Relaxed point defects in YMgKGe2Se6 (P312)

Each is one defect in a periodic cell, named by the atoms that it adds and removes. Nearby atoms may have rearranged, and its site needn't be the most stable one. Unless it was free, the lattice is the bulk crystal's, which may come from another functional.

Ge in place of one Mg atom (Ge11K5Mg4Se30Y5, charge -3, atomic moments summing to 0.6 μB), loosely relaxed in r2SCAN+rVV10:
55
Lattice="-3.3667 -5.8313 8.5079 -10.1001 5.8313 0 -10.1001 -5.8313 -8.5079" pbc="T T T"
Se -18.014 -0.182 -6.38
Se -11.276 -3.883 -6.153
Se -14.541 -1.947 -5.994
Ge -10.104 -5.847 -5.591
Ge -13.433 0.011 -5.139
Mg -13.472 -3.89 -4.358
Y -16.851 -1.915 -4.367
Ge -6.647 -3.896 -4.282
Y -10.092 -1.938 -4.253
Ge -16.842 -5.789 -3.157
Ge -10.095 -5.827 -3.205
Ge -13.419 -0.022 -2.679
Se -12.288 -9.67 -2.555
Se -12.387 -5.848 -2.6
Se -15.644 -3.859 -2.57
Se -12.349 -2.251 -2.591
Se -5.519 -2.329 -2.574
Se -19.154 -2.031 -2.615
Se -9.26 0.034 -2.551
Se -12.134 2.134 -2.592
Se -15.678 -7.752 -2.542
Se -19.117 -5.643 -2.548
Se -8.99 -3.913 -2.452
Se -15.878 -0.137 -2.503
Ge -6.717 -0.017 -2.178
K -16.895 -9.572 -0.057
K -10.109 1.95 -0.093
K -6.771 -4.089 -0.029
K -13.302 -3.99 0.015
K -20.227 -3.726 0.052
Se -4.565 -3.895 2.429
Se -14.543 -1.998 2.385
Se -7.831 -1.991 2.361
Se -11.179 0.079 2.434
Se -4.461 0.059 2.394
Se -7.923 1.954 2.365
Se -11.266 3.809 2.4
Se -14.586 -5.815 2.479
Se -17.917 -3.902 2.471
Se -11.134 -7.72 2.646
Se -7.89 -5.74 2.665
Se -11.251 -3.937 2.691
Ge -13.465 -0.021 3.036
Ge -6.759 -0.001 2.973
Ge -10.079 -5.813 3.757
Mg -10.122 1.967 4.149
Mg -13.454 -3.924 4.218
Mg -6.756 -3.863 4.209
Y -16.83 -1.942 4.243
Y -10.077 -1.927 4.248
Y -3.396 -1.947 4.16
Ge -13.469 0.013 5.417
Se -8.758 -3.591 5.909
Se -5.642 -5.7 6.014
Se -12.302 -1.922 6.051

Ge in place of one Se atom (Ge11K5Mg5Se29Y5, charge +2), relaxed in r2SCAN+rVV10:
55
Lattice="-3.3667 -5.8313 8.5079 -10.1001 5.8313 0 -10.1001 -5.8313 -8.5079" pbc="T T T"
Ge -17.566 -1.572 -7.23
Se -15.156 -1.731 -6.188
Se -11.012 -4.057 -6.105
Ge -9.676 -6.081 -5.69
Ge -13.686 0.153 -5.58
Y -10.161 -1.928 -4.391
Mg -13.224 -4.141 -4.244
Mg -20.36 -3.861 -4.124
Mg -6.666 -3.536 -4.028
Y -16.775 -2.119 -3.79
Ge -9.917 -5.861 -3.291
Ge -13.586 0.003 -3.212
Ge -16.818 -5.8 -3.037
Se -12.479 -2.023 -2.692
Se -12.19 -5.883 -2.595
Se -8.935 -3.824 -2.584
Se -12.363 1.913 -2.587
Se -15.711 -7.806 -2.531
Se -9.08 0.031 -2.541
Se -15.846 0.167 -2.509
Se -12.382 -9.692 -2.429
Se -19.083 -5.703 -2.413
Se -15.421 -4.009 -2.371
Se -19.132 -2.047 -2.374
Se -5.558 -1.846 -2.349
K -13.184 -3.954 0.005
K -20.41 -3.79 0.048
K -6.824 -3.776 0.02
K -10.37 1.747 -0.029
K -16.666 -9.54 0.052
Se -14.795 -5.866 2.285
Se -4.372 0.129 2.433
Se -11.191 -7.736 2.518
Se -7.805 -5.661 2.526
Se -4.577 -3.912 2.493
Se -18.236 -3.704 2.494
Se -14.565 -2.043 2.486
Se -7.86 -1.852 2.498
Se -11.174 3.741 2.495
Se -11.279 -3.801 2.574
Se -11.197 0.038 2.604
Se -7.986 2.113 2.578
Ge -10.073 -5.742 3.141
Ge -13.5 -0.031 3.133
Ge -6.629 0.053 3.078
Y -3.353 -1.98 4.193
Mg -13.484 -3.876 4.259
Mg -6.744 -3.856 4.311
Y -16.819 -1.85 4.252
Y -10.117 -1.9 4.382
Ge -10.119 -5.746 5.509
Ge -13.527 -0.019 5.506
Se -5.701 -5.768 6.105
Se -8.934 -3.802 6.144
Se -12.406 -1.996 6.148

Ge in place of one Se atom (Ge11K5Mg5Se29Y5, charge +4), relaxed in r2SCAN+rVV10:
55
Lattice="-3.3667 -5.8313 8.5079 -10.1001 5.8313 0 -10.1001 -5.8313 -8.5079" pbc="T T T"
Se -11.323 -3.726 -6.152
Se -14.794 -1.884 -6.084
Ge -13.564 0.048 -5.447
Ge -10.762 -5.755 -5.222
Mg -13.521 -3.749 -4.419
Y -10.176 -1.893 -4.209
Y -16.697 -2.15 -3.997
Mg -6.518 -3.564 -3.922
Ge -9.74 -5.77 -3.091
Ge -13.527 0.012 -3.084
Ge -16.817 -5.939 -2.972
Se -12.174 -5.691 -2.85
Se -19.08 -2.04 -2.492
Se -12.496 -2.039 -2.539
Se -15.832 0.094 -2.504
Se -12.322 1.943 -2.463
Se -12.232 -9.601 -2.414
Se -15.752 -7.927 -2.374
Se -19.192 -5.836 -2.398
Se -8.842 -3.765 -2.412
Se -9.121 0.041 -2.375
Se -15.59 -4.024 -2.323
Se -5.501 -1.779 -2.21
K -13.347 -3.951 0.021
K -10.22 1.94 0.012
K -6.651 -3.939 0.072
K -20.175 -3.637 0.114
K -3.482 1.809 0.051
Se -14.644 -5.832 2.448
Se -11.356 3.853 2.432
Se -4.557 -3.911 2.544
Se -7.794 -1.997 2.489
Se -11.199 0.14 2.489
Se -7.826 -5.699 2.635
Se -11.366 -3.949 2.563
Se -18.106 -3.783 2.602
Se -14.522 -2.024 2.567
Se -4.526 0.085 2.57
Se -7.997 2.007 2.614
Se -11.175 -7.849 2.7
Ge -13.457 -0.016 3.147
Ge -10.091 -5.811 3.223
Ge -6.808 0.025 3.152
Y -10.127 -1.921 4.033
Mg -13.574 -4.029 4.23
Mg -10.245 2.047 4.208
Mg -6.636 -3.866 4.281
Y -3.456 -1.954 4.281
Y -16.776 -1.881 4.324
Ge -13.431 0.132 5.524
Ge -10.207 -5.806 5.598
Se -5.591 -5.773 6.142
Se -9.045 -3.716 6.112
Se -12.276 -1.952 6.093
Ge -10.149 -1.886 7.562

Ge in place of one Se atom (Ge11K5Mg5Se29Y5, charge -2), loosely relaxed in r2SCAN+rVV10:
55
Lattice="-3.3667 -5.8313 8.5079 -10.1001 5.8313 0 -10.1001 -5.8313 -8.5079" pbc="T T T"
Ge -17.782 -0.369 -6.305
Se -18.028 -2.925 -5.992
Se -11.28 -3.892 -5.944
Se -14.584 -1.989 -5.876
Ge -10.008 -5.94 -5.608
Ge -13.45 -0.028 -5.321
Mg -13.48 -3.969 -4.253
Mg -20.201 -3.679 -4.299
Mg -6.722 -4.05 -4.198
Y -10.1 -2.018 -4.217
Y -16.75 -1.837 -3.84
Ge -16.926 -5.773 -3.684
Ge -10.151 -5.874 -3.204
Ge -13.37 0.01 -2.946
Se -19.156 -5.679 -2.792
Se -15.936 -7.756 -2.687
Se -12.33 -9.669 -2.47
Se -12.43 -5.804 -2.48
Se -15.661 -4.036 -2.55
Se -8.915 -3.937 -2.51
Se -12.335 -2.035 -2.393
Se -5.641 -2.046 -2.438
Se -9.031 0.015 -2.429
Se -12.179 1.973 -2.397
Se -19.158 -1.963 -2.328
Se -15.615 0.162 -2.223
K -20.102 -4.054 -0.072
K -16.763 -9.607 0.02
K -13.549 -3.966 -0.003
K -6.906 -3.865 0.058
K -9.909 2.083 0.092
Ge -6.857 0.158 2.321
Se -4.606 -3.933 2.45
Se -11.176 0.018 2.373
Se -4.376 0.048 2.438
Se -11.203 -7.991 2.506
Se -7.835 -5.916 2.504
Se -11.332 -4.012 2.483
Se -7.86 -2.189 2.544
Se -14.557 -2.037 2.526
Se -11.404 3.801 2.508
Se -14.537 -5.786 2.574
Se -17.993 -3.907 2.573
Ge -13.444 0.001 3.032
Ge -10.121 -5.957 3.098
Y -10.077 -1.973 4.149
Mg -6.765 -3.931 4.245
Y -3.497 -1.909 4.244
Mg -13.429 -3.905 4.306
Y -16.814 -1.975 4.328
Ge -13.431 0.019 5.409
Ge -10.119 -5.878 5.474
Se -5.626 -5.782 6.03
Se -8.948 -3.916 6.032
Se -12.324 -1.993 5.99

Ge in place of one Se atom (Ge11K5Mg5Se29Y5, charge -4), relaxed in r2SCAN+rVV10:
55
Lattice="-3.3667 -5.8313 8.5079 -10.1001 5.8313 0 -10.1001 -5.8313 -8.5079" pbc="T T T"
Ge -17.825 -0.247 -6.195
Se -18.08 -2.879 -5.978
Se -11.461 -3.912 -5.901
Se -14.585 -2 -5.85
Ge -10.061 -5.847 -5.528
Ge -13.39 -0.047 -5.338
Mg -20.215 -3.657 -4.267
Y -13.598 -7.723 -4.19
Mg -13.517 -3.961 -4.175
Y -10.032 -2.087 -4.236
Mg -6.733 -4.073 -4.055
Y -16.767 -1.823 -3.853
Ge -16.97 -5.761 -3.643
Ge -10.169 -5.825 -3.109
Ge -13.319 -0.002 -2.957
Se -15.975 -7.753 -2.658
Se -19.18 -5.665 -2.731
Se -5.68 -2.014 -2.62
Se -8.958 0.005 -2.639
Se -15.7 -4.019 -2.504
Se -12.342 -9.641 -2.398
Se -12.467 -5.805 -2.388
Se -12.318 -2.053 -2.383
Se -12.151 1.973 -2.403
Se -8.969 -3.936 -2.295
Se -19.17 -1.953 -2.313
Se -15.564 0.106 -2.189
K -20.084 -4.031 -0.025
K -3.502 1.987 -0.006
K -13.514 -3.874 0.059
K -6.727 -3.798 0.071
K -9.863 1.979 0.073
Ge -10.132 -6.023 2.241
Ge -6.909 0.156 2.361
Se -7.585 -5.862 2.539
Se -14.487 -5.83 2.538
Se -4.509 -3.875 2.507
Se -11.418 -3.761 2.546
Se -7.846 -2.178 2.529
Se -4.43 0.033 2.505
Se -11.127 0.144 2.485
Se -11.31 -8.523 2.634
Se -17.926 -3.943 2.552
Se -14.515 -1.99 2.564
Se -1.306 -1.963 2.568
Ge -13.404 0.026 3.109
Mg -6.769 -3.95 4.239
Y -10.08 -2.011 4.165
Mg -13.391 -3.896 4.299
Y -16.825 -1.944 4.289
Ge -10.14 -5.945 4.799
Ge -13.422 0.022 5.49
Se -8.99 -4.054 5.817
Se -5.609 -5.794 6.098
Se -12.298 -1.963 6.088

Ge in place of one Se atom (Ge11K5Mg5Se29Y5, charge +3, atomic moments summing to 0.6 μB), relaxed in r2SCAN+rVV10:
55
Lattice="-3.3667 -5.8313 8.5079 -10.1001 5.8313 0 -10.1001 -5.8313 -8.5079" pbc="T T T"
K -13.407 -3.954 -8.435
Se -14.777 -1.893 -6.117
Se -11.259 -3.828 -5.986
Ge -13.571 0.04 -5.45
Ge -10.641 -5.769 -4.813
Mg -13.525 -3.783 -4.435
Y -10.183 -1.904 -4.172
Y -16.741 -2.157 -4.038
Mg -6.563 -3.55 -3.933
Ge -13.562 0.001 -3.087
Ge -16.808 -5.933 -3.043
Se -12.358 -5.697 -2.817
Ge -9.776 -5.806 -2.518
Se -19.018 -2.278 -2.515
Se -12.521 -2.029 -2.517
Se -15.87 0.09 -2.528
Se -12.36 1.947 -2.486
Se -12.246 -9.604 -2.439
Se -15.753 -7.928 -2.447
Se -19.178 -5.861 -2.422
Se -15.576 -4.026 -2.392
Se -8.766 -3.602 -2.411
Se -9.13 0.134 -2.39
Se -5.497 -1.751 -2.243
K -13.377 -3.985 0
K -6.649 -3.907 0.041
K -10.312 2.03 0.023
K -20.215 -3.692 0.108
Se -14.65 -5.824 2.454
Se -11.368 -3.922 2.533
Se -4.549 -3.923 2.501
Se -14.536 -2.03 2.548
Se -7.809 -2.015 2.46
Se -11.198 0.12 2.471
Se -4.53 0.068 2.475
Se -7.98 1.986 2.509
Se -11.245 3.93 2.543
Se -7.837 -5.692 2.609
Se -18.13 -3.792 2.596
Se -11.2 -7.813 2.661
Ge -13.459 -0.024 3.124
Ge -6.801 0.018 3.075
Ge -10.107 -5.795 3.197
Y -10.117 -1.921 4.031
Mg -13.583 -4.02 4.204
Mg -6.63 -3.859 4.239
Y -3.423 -1.936 4.219
Mg -10.223 2.049 4.172
Y -16.796 -1.881 4.294
Ge -13.432 0.134 5.501
Ge -10.218 -5.78 5.577
Se -5.597 -5.779 6.109
Se -9.016 -3.724 6.112
Se -12.275 -1.948 6.073
Ge -10.129 -1.902 7.544

Ge in place of one Se atom (Ge11K5Mg5Se29Y5, charge +1, atomic moments summing to 0.5 μB), relaxed in r2SCAN+rVV10:
55
Lattice="-3.3667 -5.8313 8.5079 -10.1001 5.8313 0 -10.1001 -5.8313 -8.5079" pbc="T T T"
Ge -17.145 -1.492 -6.88
Se -11.29 -3.873 -6.003
Se -14.704 -2.001 -5.972
Ge -9.773 -5.869 -5.931
Ge -13.578 0.074 -5.421
Mg -13.361 -4.022 -4.251
Y -10.18 -1.931 -4.295
Mg -20.348 -3.81 -4.188
Mg -6.688 -3.598 -3.998
Y -16.782 -2.078 -3.809
Ge -9.988 -5.825 -3.485
Ge -16.844 -5.842 -3.075
Ge -13.532 0.023 -3.051
Se -12.236 -5.82 -2.656
Se -15.741 -7.847 -2.552
Se -8.938 -3.862 -2.59
Se -12.385 -9.688 -2.455
Se -19.116 -5.711 -2.477
Se -19.182 -1.995 -2.481
Se -12.447 -1.995 -2.511
Se -9.063 0.057 -2.484
Se -12.352 1.981 -2.492
Se -15.5 -4.03 -2.363
Se -5.559 -1.86 -2.363
Se -15.817 0.15 -2.426
K -16.724 -9.651 -0.012
K -13.238 -4.022 -0.002
K -20.36 -3.8 0
K -6.868 -3.778 0.009
K -10.24 1.899 0.007
Se -4.42 0.076 2.407
Se -11.219 -7.815 2.544
Se -14.679 -5.74 2.458
Se -7.843 -5.734 2.486
Se -18.256 -3.877 2.54
Se -4.615 -3.894 2.459
Se -14.568 -2.027 2.471
Se -7.898 -1.894 2.47
Se -11.204 0.064 2.537
Se -7.907 2.096 2.548
Se -11.21 3.799 2.492
Se -11.301 -3.85 2.551
Ge -6.663 0.019 3.046
Ge -10.108 -5.802 3.123
Ge -13.51 0.005 3.076
Y -3.358 -1.951 4.176
Y -16.839 -1.903 4.216
Mg -13.498 -3.871 4.285
Mg -6.761 -3.878 4.253
Y -10.142 -1.898 4.315
Ge -13.522 -0.001 5.446
Ge -10.128 -5.761 5.491
Se -5.706 -5.79 6.027
Se -8.937 -3.807 6.068
Se -12.408 -1.984 6.078

Ge in place of one Se atom (Ge11K5Mg5Se29Y5, charge -1, atomic moments summing to 0.5 μB), relaxed in r2SCAN+rVV10:
55
Lattice="-3.3667 -5.8313 8.5079 -10.1001 5.8313 0 -10.1001 -5.8313 -8.5079" pbc="T T T"
Ge -17.867 -0.433 -6.234
Se -11.301 -3.887 -5.994
Se -18.084 -2.897 -5.991
Se -14.599 -1.993 -5.883
Ge -10.14 -5.97 -5.686
Ge -13.455 -0.027 -5.33
Mg -13.465 -3.979 -4.276
Mg -20.275 -3.717 -4.297
Y -10.108 -2.004 -4.242
Mg -6.605 -3.833 -4.106
Y -16.692 -1.947 -3.811
Ge -16.932 -5.784 -3.648
Ge -10.093 -5.898 -3.263
Ge -13.371 0.012 -2.961
Se -19.16 -5.667 -2.763
Se -15.943 -7.757 -2.663
Se -8.872 -3.959 -2.59
Se -12.332 -9.666 -2.457
Se -12.352 -5.8 -2.535
Se -15.606 -4.08 -2.507
Se -19.147 -1.981 -2.365
Se -12.34 -2.038 -2.419
Se -5.58 -1.984 -2.389
Se -9.028 -0.009 -2.44
Se -12.193 1.974 -2.402
Se -15.64 0.16 -2.285
K -16.815 -9.627 0.011
K -20.1 -4.016 -0.041
K -13.472 -3.974 0.002
K -6.906 -3.862 0.048
K -9.94 2.01 0.066
Se -11.17 0.038 2.404
Se -4.393 0.033 2.445
Ge -6.865 0.142 2.361
Se -11.176 -7.974 2.528
Se -7.823 -5.9 2.502
Se -11.326 -3.996 2.499
Se -4.612 -3.935 2.456
Se -7.856 -2.18 2.547
Se -14.534 -2.039 2.522
Se -11.474 3.764 2.456
Se -14.548 -5.787 2.552
Se -18.012 -3.9 2.589
Ge -13.446 0.006 3.046
Ge -10.102 -5.93 3.102
Y -10.079 -1.963 4.168
Mg -13.428 -3.908 4.311
Mg -6.765 -3.93 4.25
Y -16.776 -1.95 4.316
Y -3.525 -1.922 4.257
Ge -13.436 0.018 5.422
Ge -10.113 -5.857 5.476
Se -5.627 -5.775 6.041
Se -8.953 -3.895 6.037
Se -12.328 -1.988 6.011

Ge in place of one Se atom (Ge11K5Mg5Se29Y5, charge -3, atomic moments summing to 0.5 μB), relaxed in r2SCAN+rVV10:
55
Lattice="-3.3667 -5.8313 8.5079 -10.1001 5.8313 0 -10.1001 -5.8313 -8.5079" pbc="T T T"
Ge -17.895 -0.323 -6.247
Se -11.479 -3.885 -5.957
Se -18.142 -2.874 -5.961
Se -14.595 -1.997 -5.867
Ge -10.149 -5.849 -5.611
Ge -13.393 -0.044 -5.345
Mg -20.276 -3.683 -4.262
Y -13.616 -7.732 -4.185
Mg -13.507 -3.971 -4.21
Y -10.038 -2.085 -4.241
Mg -6.609 -3.907 -3.952
Y -16.721 -1.918 -3.848
Ge -16.975 -5.772 -3.605
Ge -10.104 -5.817 -3.167
Ge -13.321 -0.004 -2.971
Se -19.184 -5.655 -2.709
Se -15.973 -7.752 -2.638
Se -8.961 -0.007 -2.628
Se -12.39 -5.794 -2.458
Se -15.655 -4.047 -2.478
Se -5.614 -1.93 -2.528
Se -12.331 -9.636 -2.394
Se -12.331 -2.06 -2.403
Se -19.15 -1.945 -2.356
Se -12.174 1.972 -2.407
Se -8.947 -3.942 -2.308
Se -15.598 0.105 -2.249
K -20.032 -3.968 -0.017
K -9.889 1.93 0.044
K -3.542 1.967 -0.022
K -13.448 -3.901 0.061
K -6.721 -3.814 0.08
Ge -10.15 -6.047 2.301
Ge -6.915 0.157 2.404
Se -14.492 -5.829 2.532
Se -7.617 -5.85 2.534
Se -4.526 -3.878 2.517
Se -7.848 -2.159 2.517
Se -1.355 -1.976 2.533
Se -4.447 0.024 2.505
Se -11.136 0.153 2.488
Se -17.949 -3.934 2.592
Se -11.397 -3.775 2.559
Se -14.508 -1.992 2.56
Se -11.302 -8.637 2.68
Ge -13.412 0.029 3.112
Mg -6.777 -3.943 4.238
Y -10.083 -1.99 4.162
Mg -13.389 -3.896 4.305
Y -16.801 -1.914 4.29
Ge -10.135 -5.927 4.844
Ge -13.418 0.025 5.493
Se -9 -4.023 5.821
Se -5.602 -5.777 6.098
Se -12.3 -1.961 6.092

Se in place of one K atom (Ge10K4Mg5Se31Y5, charge +1), loosely relaxed in r2SCAN+rVV10:
55
Lattice="-3.3667 -5.8313 8.5079 -10.1001 5.8313 0 -10.1001 -5.8313 -8.5079" pbc="T T T"
Se -14.523 -2.072 -6.121
Se -17.954 0.03 -6.11
Se -11.32 -3.946 -5.979
Ge -13.462 -0.035 -5.555
Ge -10.093 -5.894 -5.426
Y -16.742 -1.909 -4.389
Y -10.094 -1.943 -4.351
Mg -6.815 -3.907 -4.349
Mg -13.45 -3.895 -4.237
Y -13.542 -7.792 -4.124
Ge -13.488 0.03 -3.174
Ge -10.179 -5.775 -3.028
Ge -16.779 -5.75 -2.744
Se -19.137 -2.073 -2.659
Se -5.652 -2.018 -2.57
Se -12.352 -1.949 -2.567
Se -15.78 0.084 -2.573
Se -8.937 -3.865 -2.485
Se -15.566 -3.757 -2.492
Se -9.043 0.029 -2.527
Se -12.321 1.982 -2.545
Se -12.235 -9.752 -2.436
Se -12.423 -5.776 -2.397
Se -15.762 -7.848 -2.317
Se -18.862 -5.528 -1.482
Se -18.711 -3.415 -0.527
K -13.484 -3.751 -0.047
K -6.694 -3.809 -0.007
K -3.399 1.683 0.034
K -10.109 1.95 -0.016
Se -18.071 -3.943 2.35
Se -11.205 -7.918 2.369
Se -14.543 -5.775 2.397
Se -7.846 -5.772 2.421
Se -11.374 -3.992 2.379
Se -4.556 -3.853 2.517
Se -14.575 -1.996 2.451
Se -11.18 0.013 2.505
Se -11.349 3.869 2.468
Se -7.85 -2.003 2.611
Se -8.053 1.919 2.636
Se -4.615 0.035 2.686
Ge -10.133 -5.932 3.003
Ge -13.493 -0.001 3.078
Ge -6.887 0.008 3.361
Y -10.254 -2.171 4.081
Mg -10.357 2.015 4.123
Mg -13.551 -3.919 4.233
Y -16.871 -1.949 4.154
Mg -6.747 -3.917 4.284
Ge -10.132 -5.841 5.375
Ge -13.455 -0.002 5.438
Se -5.665 -5.823 5.972
Se -8.941 -3.871 5.992
Se -12.345 -2.022 5.99

Se in place of one K atom (Ge10K4Mg5Se31Y5, charge +3), relaxed in r2SCAN+rVV10:
55
Lattice="-3.3667 -5.8313 8.5079 -10.1001 5.8313 0 -10.1001 -5.8313 -8.5079" pbc="T T T"
Se -11.304 -3.844 -6.22
Se -14.678 -2.099 -6.107
Se -17.914 0.042 -5.974
Ge -13.509 -0.093 -5.754
Ge -10.246 -5.795 -5.564
Y -10.138 -1.864 -4.463
Mg -13.459 -3.877 -4.344
Mg -20.237 -3.802 -4.152
Mg -6.852 -3.704 -4.184
Y -13.471 -7.802 -4.108
Y -16.767 -2.067 -4.114
Ge -13.545 0.133 -3.358
Ge -9.982 -5.784 -3.11
Ge -16.8 -5.851 -2.859
Se -12.443 -1.872 -2.758
Se -15.795 0.181 -2.673
Se -12.291 -5.679 -2.624
Se -8.991 -3.746 -2.552
Se -9.05 0.007 -2.566
Se -12.282 1.964 -2.621
Se -5.587 -2 -2.539
Se -15.757 -7.894 -2.377
Se -15.546 -3.914 -2.379
Se -19.085 -1.95 -2.441
Se -12.186 -9.689 -2.33
Se -19.072 -5.734 -2.253
K -13.178 -3.686 -0.063
K -6.719 -3.877 -0.012
K -10.135 1.839 -0.005
K -3.573 1.772 0.041
Se -19.966 -4.969 0.604
Se -18.101 -4.074 1.664
Se -14.581 -5.731 2.247
Se -11.124 -7.847 2.392
Se -7.768 -5.779 2.501
Se -4.512 -3.826 2.516
Se -14.558 -1.955 2.498
Se -11.252 3.81 2.497
Se -11.244 -3.839 2.55
Se -7.891 -1.994 2.572
Se -4.528 -0.005 2.635
Se -11.142 0.085 2.608
Se -7.978 1.944 2.621
Ge -10.075 -5.835 3.017
Ge -13.447 0.052 3.118
Ge -6.811 -0.022 3.198
Mg -13.461 -3.857 4.198
Mg -6.751 -3.826 4.26
Y -10.128 -1.923 4.393
Y -16.694 -1.713 4.398
Ge -10.126 -5.852 5.418
Ge -13.386 0.067 5.519
Se -8.932 -3.922 6.023
Se -5.588 -5.642 6.099
Se -12.413 -2.004 6.084

Se in place of one K atom (Ge10K4Mg5Se31Y5, charge -1), relaxed in r2SCAN+rVV10:
55
Lattice="-3.3667 -5.8313 8.5079 -10.1001 5.8313 0 -10.1001 -5.8313 -8.5079" pbc="T T T"
Se -17.942 0.088 -6.096
Se -11.303 -3.856 -5.985
Se -14.554 -1.991 -6.038
Ge -13.48 0.047 -5.487
Ge -10.11 -5.813 -5.431
Mg -6.714 -3.818 -4.369
Y -16.837 -1.924 -4.279
Y -10.058 -1.92 -4.292
Y -13.455 -7.752 -4.176
Mg -20.121 -3.877 -4.166
Mg -13.453 -3.871 -4.243
Ge -16.856 -5.815 -3.059
Ge -10.049 -5.845 -3.066
Ge -13.463 0.019 -3.12
Se -15.759 0.095 -2.554
Se -15.733 -7.823 -2.467
Se -12.345 -5.763 -2.461
Se -15.634 -3.852 -2.516
Se -8.877 -3.857 -2.527
Se -12.349 -1.971 -2.505
Se -5.626 -1.989 -2.527
Se -9.017 0.071 -2.481
Se -12.283 1.975 -2.517
Se -12.273 -9.759 -2.402
Se -19.103 -5.756 -2.402
Se -19.061 -2.006 -2.442
K -16.738 -9.746 0.008
Se -21.844 -4.791 -0.045
K -13.454 -3.877 -0.019
K -6.701 -3.893 -0.021
K -10.087 2.06 0.005
Se -11.193 -7.792 2.392
Se -18.038 -3.86 2.375
Se -14.55 -1.966 2.442
Se -14.542 -5.759 2.463
Se -7.814 -5.745 2.486
Se -11.264 -3.819 2.483
Se -4.533 -3.843 2.52
Se -7.819 -2.011 2.477
Se -4.419 0.043 2.517
Se -11.143 0.094 2.521
Se -7.898 1.949 2.481
Se -11.198 3.813 2.558
Ge -10.122 -5.813 3.048
Ge -13.442 0.023 3.081
Ge -6.714 -0.012 3.083
Mg -13.453 -3.867 4.215
Y -16.847 -1.959 4.176
Mg -6.73 -3.889 4.264
Y -10.059 -1.901 4.291
Ge -10.098 -5.805 5.415
Ge -13.47 -0.032 5.447
Se -5.661 -5.816 6.003
Se -8.896 -3.869 6.044
Se -12.361 -2.039 5.976

Se in place of one K atom (Ge10K4Mg5Se31Y5, charge -3), loosely relaxed in r2SCAN+rVV10:
55
Lattice="-3.3667 -5.8313 8.5079 -10.1001 5.8313 0 -10.1001 -5.8313 -8.5079" pbc="T T T"
Se -17.842 0.067 -5.962
Se -11.207 -3.867 -5.919
Se -14.511 -2.04 -5.926
Ge -10.016 -5.839 -5.393
Ge -13.476 -0.005 -5.343
Mg -13.433 -3.864 -4.169
Mg -6.717 -3.884 -4.226
Y -10.026 -1.95 -4.154
Mg -20.006 -3.879 -4.138
Y -16.797 -1.891 -4.15
Ge -10.064 -5.878 -3.026
Ge -16.835 -5.816 -3.015
Ge -13.428 0.009 -2.966
Se -12.36 -5.786 -2.474
Se -5.602 -2.009 -2.476
Se -15.687 -7.772 -2.415
Se -15.622 -3.86 -2.424
Se -8.881 -3.913 -2.41
Se -19.075 -2.03 -2.362
Se -12.325 -2.009 -2.383
Se -15.716 0.063 -2.358
Se -8.946 0.066 -2.426
Se -12.264 1.961 -2.388
Se -19.078 -5.753 -2.341
Se -13.083 -9.727 -0.484
K -9.954 2.092 0.022
K -13.489 -4.066 0.07
K -6.697 -3.797 0.054
Ge -13.432 -0.015 2.147
Se -7.815 -5.784 2.434
Se -11.184 -7.841 2.518
Se -18.118 -3.984 2.49
Se -11.25 -3.867 2.498
Se -4.666 -3.647 2.536
Se -14.691 -2.338 2.519
Se -7.816 -1.944 2.507
Se -4.406 0.175 2.515
Se -7.792 2.052 2.537
Se -14.549 -5.916 2.571
Se -11.133 3.827 2.557
Se -10.863 0.191 2.657
Ge -10.083 -5.837 3.073
Ge -6.695 0.04 3.118
Mg -6.7 -3.862 4.24
Y -16.816 -2.005 4.152
Y -3.402 -1.913 4.207
Mg -13.466 -3.904 4.261
Y -10.086 -1.86 4.288
Ge -13.533 -0.094 4.693
Ge -10.022 -5.802 5.447
Se -5.615 -5.814 5.736
Se -12.438 -1.97 5.808
Se -12.352 1.817 5.783
Se -8.841 -3.853 6.064
K -6.342 -4.067 8.429

Se in place of one K atom (Ge10K4Mg5Se31Y5, charge +2, atomic moments summing to 0.6 μB), relaxed in r2SCAN+rVV10:
55
Lattice="-3.3667 -5.8313 8.5079 -10.1001 5.8313 0 -10.1001 -5.8313 -8.5079" pbc="T T T"
Se -14.514 -2.077 -6.114
Se -17.951 0.024 -6.096
Se -11.307 -3.953 -5.964
Ge -13.461 -0.034 -5.571
Ge -10.093 -5.905 -5.438
Mg -6.805 -3.912 -4.367
Y -16.733 -1.927 -4.385
Y -10.098 -1.929 -4.365
Mg -13.46 -3.879 -4.217
Y -13.552 -7.786 -4.111
Ge -13.496 0.034 -3.18
Ge -10.188 -5.761 -3.008
Ge -16.778 -5.754 -2.742
Se -19.128 -2.052 -2.633
Se -5.646 -2.034 -2.605
Se -12.353 -1.942 -2.58
Se -15.787 0.086 -2.577
Se -12.322 1.976 -2.555
Se -8.936 -3.853 -2.5
Se -15.586 -3.749 -2.451
Se -9.032 0.018 -2.533
Se -12.427 -5.764 -2.388
Se -22.317 -3.914 -2.441
Se -15.766 -7.846 -2.299
Se -18.876 -5.573 -1.476
Se -18.832 -3.46 -0.527
K -6.685 -3.799 -0.005
K -13.46 -3.733 -0.041
K -3.409 1.662 0.044
K -10.117 1.948 -0.019
Se -18.059 -3.935 2.321
Se -11.192 -7.926 2.359
Se -14.545 -5.769 2.384
Se -7.84 -5.777 2.412
Se -11.364 -3.998 2.394
Se -14.558 -1.992 2.449
Se -4.553 -3.845 2.527
Se -11.18 0.013 2.504
Se -11.363 3.876 2.466
Se -7.855 -2.009 2.612
Se -8.058 1.924 2.639
Se -4.628 0.05 2.713
Ge -10.12 -5.938 2.974
Ge -13.488 0.008 3.077
Ge -6.904 0.005 3.363
Y -10.251 -2.163 4.087
Y -16.838 -1.938 4.149
Mg -10.361 2.017 4.102
Mg -13.549 -3.913 4.234
Mg -6.734 -3.904 4.285
Ge -10.128 -5.856 5.38
Ge -13.445 0.002 5.444
Se -5.655 -5.813 5.971
Se -8.939 -3.894 5.978
Se -12.336 -2.021 5.996
